Relaxed structures: LiSeAsS

One point defect at a time was put into LiSeAsS: Li-on-S antisite; Se-on-S antisite; As-on-Se antisite. The perfect cell has 48 atoms. Its lattice was held, and the atoms relaxed.

LiSeAsS (Pm), relaxed in r2SCAN:
{"group": "Pm", "cell": {"a": 3.925, "b": 3.755, "c": 5.675, "beta": 94.2}, "sites": [["As", "1b", 0.4691, 0.5, 0.5797], ["Li", "1a", 0.014, 0, 0.0006], ["S", "1b", 0.5249, 0.5, 0.9649], ["Se", "1a", 0.0495, 0, 0.4872]]}

LiSeAsS (Pm), relaxed in r2SCAN+D3(BJ):
{"group": "Pm", "cell": {"a": 3.872, "b": 3.734, "c": 5.573, "beta": 93.8}, "sites": [["As", "1b", 0.4708, 0.5, 0.5775], ["Li", "1a", 0.0163, 0, 0.0001], ["S", "1b", 0.526, 0.5, 0.9691], ["Se", "1a", 0.0445, 0, 0.4856]]}

A neutral As-on-Se antisite in LiSeAsS (Pm), 48-atom cell, relaxed in r2SCAN:
48
Lattice="4.3858 7.5093 -5.6245 4.3858 -7.5093 -5.6245 -11.7745 0 -0.0953" pbc="T T T"
Li 8.762 0 -11.247
As -1.008 -1.809 -8.963
As 2.731 -1.792 -8.951
As -1.008 1.809 -8.963
As 2.731 1.792 -8.951
As 6.74 -1.88 -8.895
As 6.74 1.88 -8.895
Se -3.425 -3.737 -8.453
Se -3.428 0 -8.459
Se -3.425 3.737 -8.453
Se 4.403 -3.759 -8.379
Se 0.487 -3.739 -8.404
Se 4.392 0 -8.389
Se 0.487 3.739 -8.404
Se 4.403 3.759 -8.379
As 0.584 0 -8.281
Li -3.533 -3.772 -5.706
Li -3.484 0 -5.694
Li -3.533 3.772 -5.706
Li 4.361 -3.795 -5.64
Li 0.388 -3.747 -5.637
Li 0.417 0 -5.591
Li 4.289 0 -5.618
Li 0.388 3.747 -5.637
Li 4.361 3.795 -5.64
S -1.641 -5.657 -5.498
S -5.509 -5.641 -5.533
S -5.546 -1.876 -5.516
S -1.617 -1.89 -5.46
S -5.546 1.876 -5.516
S -1.617 1.89 -5.46
S -5.509 5.641 -5.533
S -1.641 5.657 -5.498
S 2.303 -5.632 -5.448
S 2.299 -1.887 -5.425
S 2.299 1.887 -5.425
S 2.303 5.632 -5.448
As -5.514 -1.879 -3.342
As -1.565 -1.9 -3.279
As -5.514 1.879 -3.342
As -1.565 1.9 -3.279
As 2.343 -1.901 -3.248
As 2.343 1.901 -3.248
Se -7.819 0 -2.822
Se -3.915 0 -2.795
Se 0.029 0 -2.739
Li -7.977 0 -0.105
Li -3.978 0 -0.052

A neutral As-on-Se antisite in LiSeAsS (Pm), 48-atom cell, relaxed in PBEsol:
48
Lattice="4.2041 7.459 -5.4672 4.2041 -7.459 -5.4672 -11.4256 0 -0.2009" pbc="T T T"
Li 8.353 0 -10.921
As -1.102 -1.799 -8.777
As -1.102 1.799 -8.777
As 2.538 -1.781 -8.723
As 2.538 1.781 -8.723
As 6.425 -1.867 -8.63
As 6.425 1.867 -8.63
Se -3.337 -3.713 -8.298
Se -3.343 0 -8.3
Se -3.337 3.713 -8.298
Se 0.457 -3.718 -8.219
Se 4.264 -3.73 -8.155
Se 4.256 0 -8.162
Se 0.457 3.718 -8.219
Se 4.264 3.73 -8.155
As 0.525 0 -8.06
Li -3.495 -3.731 -5.608
Li -3.468 0 -5.596
Li -3.495 3.731 -5.608
S -5.404 -5.609 -5.509
Li 0.308 -3.728 -5.514
Li 4.144 -3.748 -5.471
S -5.436 -1.863 -5.494
Li 4.091 0 -5.453
S -5.436 1.863 -5.494
Li 0.308 3.728 -5.514
Li 4.144 3.748 -5.471
S -5.404 5.609 -5.509
S -1.644 -5.616 -5.442
S 2.182 -5.596 -5.355
S -1.622 -1.872 -5.401
Li 0.33 0 -5.422
S -1.622 1.872 -5.401
S -1.644 5.616 -5.442
S 2.182 5.596 -5.355
S 2.173 -1.879 -5.327
S 2.173 1.879 -5.327
As -5.415 -1.861 -3.305
As -5.415 1.861 -3.305
As -1.585 -1.886 -3.209
As -1.585 1.886 -3.209
As 2.208 -1.899 -3.134
As 2.208 1.899 -3.134
Se -7.55 0 -2.83
Se -3.755 0 -2.764
Se 0.061 0 -2.666
Li -7.725 0 -0.172
Li -3.881 0 -0.078

A neutral As-on-Se antisite in LiSeAsS (Pm), 48-atom cell, relaxed in r2SCAN+D3(BJ):
48
Lattice="4.3059 7.4671 -5.5111 4.3059 -7.4671 -5.5111 -11.614 0 -0.1355" pbc="T T T"
Li 8.583 0 -11.017
As -1.037 -1.799 -8.802
As 2.658 -1.784 -8.774
As -1.037 1.799 -8.802
As 2.658 1.784 -8.774
As 6.609 -1.869 -8.703
As 6.609 1.869 -8.703
Se -3.388 -3.715 -8.31
Se -3.394 0 -8.313
Se -3.388 3.715 -8.31
Se 0.469 -3.718 -8.249
Se 4.333 -3.736 -8.21
Se 4.326 0 -8.218
Se 0.469 3.718 -8.249
Se 4.333 3.736 -8.21
As 0.555 0 -8.121
Li -3.512 -3.745 -5.615
Li -3.472 0 -5.605
Li -3.512 3.745 -5.615
S -5.461 -5.609 -5.48
Li 4.266 -3.766 -5.521
Li 0.355 -3.73 -5.538
S -5.491 -1.865 -5.465
Li 0.382 0 -5.479
Li 4.204 0 -5.504
S -5.491 1.865 -5.465
Li 0.355 3.73 -5.538
Li 4.266 3.766 -5.521
S -5.461 5.609 -5.48
S -1.637 -5.622 -5.433
S 2.249 -5.602 -5.369
S -1.617 -1.879 -5.395
S -1.617 1.879 -5.395
S -1.637 5.622 -5.433
S 2.249 5.602 -5.369
S 2.248 -1.879 -5.346
S 2.248 1.879 -5.346
As -5.458 -1.867 -3.292
As -5.458 1.867 -3.292
As -1.564 -1.889 -3.217
As 2.294 -1.893 -3.17
As -1.564 1.889 -3.217
As 2.294 1.893 -3.17
Se -7.701 0 -2.795
Se -3.85 0 -2.753
Se 0.036 0 -2.683
Li -7.866 0 -0.125
Li -3.931 0 -0.061
